Relaxed structures from a DFT study of the N vacancy at the intrinsic stacking fault on (111) in GaN (F-43m)

They can include metastable forms and reference structures, such as a clean host or a free molecule. Learned potentials proposed many of the starting structures, and made any amorphous part.

A guest at one site (Ga96N95, charge +1), relaxed in r2SCAN:
191
Lattice="9.543 -5.5097 0 0 11.0193 0 0 0 20.7713" pbc="T T T"
Ga 4.775 -2.753 0.006
Ga 7.948 -2.751 0.008
Ga 3.193 -0.006 0.009
Ga 6.363 -0.002 0.006
Ga 1.59 2.771 0.009
Ga 4.776 2.758 0.008
Ga 7.949 2.756 0.006
Ga 0.002 5.513 0.006
Ga 3.179 5.513 0.006
Ga 6.361 5.507 0.006
Ga 9.53 5.503 0.009
Ga 1.59 8.261 0.008
N 4.768 -2.753 1.948
N 7.951 -2.753 1.949
N 0.012 0.008 1.937
N 3.169 0.008 1.937
N 6.359 0.003 1.948
N 1.59 2.742 1.937
N 4.773 2.757 1.949
N 7.956 2.757 1.947
N -0.001 5.507 1.948
N 3.181 5.507 1.948
N 6.365 5.513 1.947
N 1.59 8.264 1.949
Ga 6.36 -3.671 2.605
Ga 9.536 -3.668 2.606
Ga 4.775 -0.919 2.601
Ga 7.95 -0.916 2.605
Ga 3.187 1.841 2.606
Ga 6.364 1.839 2.605
Ga 1.59 4.597 2.601
Ga 4.774 4.593 2.605
Ga 7.949 4.59 2.601
Ga 0 7.345 2.605
Ga 3.181 7.345 2.605
Ga 1.59 10.095 2.606
N 6.361 -3.671 4.547
N 1.59 -0.917 4.544
N 4.767 -0.915 4.541
N 7.951 -0.917 4.547
N 0.001 1.837 4.544
N 3.18 1.837 4.544
N 6.363 1.839 4.547
N 1.59 4.587 4.541
N 4.773 4.593 4.547
N 7.957 4.595 4.541
N 0 7.346 4.547
N 3.18 7.346 4.547
Ga 7.951 -4.589 5.2
Ga 3.18 -1.837 5.2
Ga 6.36 -1.834 5.199
Ga 9.541 -1.835 5.2
Ga 1.59 0.919 5.2
Ga 4.772 0.921 5.2
Ga 7.952 0.919 5.202
Ga 3.183 3.674 5.2
Ga 6.364 3.675 5.199
Ga 1.59 6.427 5.199
Ga 4.771 6.429 5.202
Ga 0.001 9.182 5.2
N 7.953 -4.59 7.144
N 3.181 -1.836 7.144
N 6.361 -1.835 7.144
N 1.59 0.919 7.144
N 4.771 0.919 7.144
N 7.952 0.919 7.146
N 0 3.674 7.144
N 3.181 3.674 7.144
N 6.363 3.675 7.144
N 1.59 6.427 7.144
N 4.771 6.429 7.146
N 0 9.184 7.144
Ga 4.771 -2.754 7.797
Ga 7.952 -2.753 7.796
Ga 0 0.001 7.796
Ga 3.181 0.001 7.796
Ga 6.362 0.001 7.797
Ga 1.59 2.756 7.796
Ga 4.772 2.756 7.796
Ga 7.953 2.756 7.797
Ga 0 5.51 7.797
Ga 3.181 5.51 7.797
Ga 6.362 5.511 7.797
Ga 1.59 8.265 7.796
N 4.771 -2.754 9.743
N 7.952 -2.754 9.742
N 0 0.001 9.743
N 3.181 0.001 9.743
N 6.362 0.001 9.743
N 1.59 2.756 9.743
N 4.771 2.756 9.742
N 7.952 2.756 9.743
N 0 5.51 9.743
N 3.181 5.51 9.743
N 6.362 5.51 9.743
N 1.59 8.265 9.742
Ga 7.952 -4.59 10.388
Ga 3.181 -1.836 10.388
Ga 6.362 -1.836 10.388
Ga 1.59 0.919 10.388
Ga 4.771 0.919 10.388
Ga 7.952 0.919 10.388
Ga 0 3.674 10.388
Ga 3.181 3.674 10.388
Ga 6.362 3.674 10.388
Ga 1.59 6.429 10.388
Ga 4.771 6.429 10.388
Ga 0 9.184 10.388
N 7.952 -4.591 12.339
N 3.181 -1.836 12.339
N 6.363 -1.836 12.34
N 1.59 0.919 12.34
N 4.771 0.919 12.339
N 7.952 0.919 12.338
N 0 3.674 12.339
N 3.181 3.674 12.339
N 6.361 3.673 12.339
N 1.59 6.43 12.339
N 4.771 6.429 12.338
N 0 9.184 12.339
Ga 4.772 -2.755 12.977
Ga 7.953 -2.754 12.979
Ga -0.001 0.001 12.977
Ga 3.181 0.001 12.977
Ga 6.363 0.001 12.977
Ga 1.59 2.756 12.977
Ga 4.771 2.755 12.979
Ga 7.952 2.755 12.977
Ga 0 5.511 12.977
Ga 3.181 5.511 12.977
Ga 6.361 5.51 12.977
Ga 1.59 8.266 12.979
N 4.773 -2.754 14.933
N 7.955 -2.756 14.938
N 0 0.001 14.936
N 3.181 0.001 14.936
N 6.363 0 14.933
N 1.59 2.756 14.936
N 4.769 2.754 14.938
N 7.951 2.755 14.933
N 0 5.512 14.933
N 3.181 5.512 14.933
N 6.361 5.51 14.933
N 1.59 8.269 14.938
Ga 6.362 -3.674 15.573
Ga 1.59 -0.915 15.567
Ga 4.775 -0.919 15.572
Ga 7.954 -0.916 15.573
Ga 0.002 1.836 15.568
Ga 3.179 1.836 15.567
Ga 6.362 1.836 15.573
Ga 9.541 1.838 15.573
Ga 1.59 4.596 15.572
Ga 4.77 4.594 15.573
Ga 7.949 4.59 15.572
Ga 3.183 7.348 15.573
N 6.364 -3.673 17.53
N 1.59 -0.911 17.545
N 4.773 -0.918 17.528
N 7.955 -0.919 17.53
N 0.006 1.834 17.545
N 3.175 1.834 17.545
N 6.36 1.836 17.53
N 1.59 4.594 17.528
N 4.769 4.591 17.53
N 7.951 4.592 17.528
N 0 7.35 17.53
N 3.181 7.35 17.53
Ga 1.591 0.919 18.141
Ga 3.188 -1.838 18.168
Ga 6.364 -1.837 18.17
Ga 4.777 0.914 18.168
Ga 7.952 0.919 18.169
Ga 0.002 3.681 18.168
Ga 3.179 3.681 18.168
Ga 6.36 3.673 18.17
Ga 9.536 3.672 18.168
Ga 1.59 6.432 18.17
Ga 4.771 6.429 18.169
Ga 7.947 6.424 18.168
N 7.97 -4.587 20.122
N 3.17 -1.822 20.122
N 6.362 -1.835 20.123
N 4.754 0.922 20.122
N 7.952 0.919 20.123
N 0.006 3.658 20.122
N 3.175 3.658 20.122
N 6.362 3.674 20.123
N 1.59 6.429 20.123
N 4.771 6.429 20.123
N 0.011 9.197 20.122
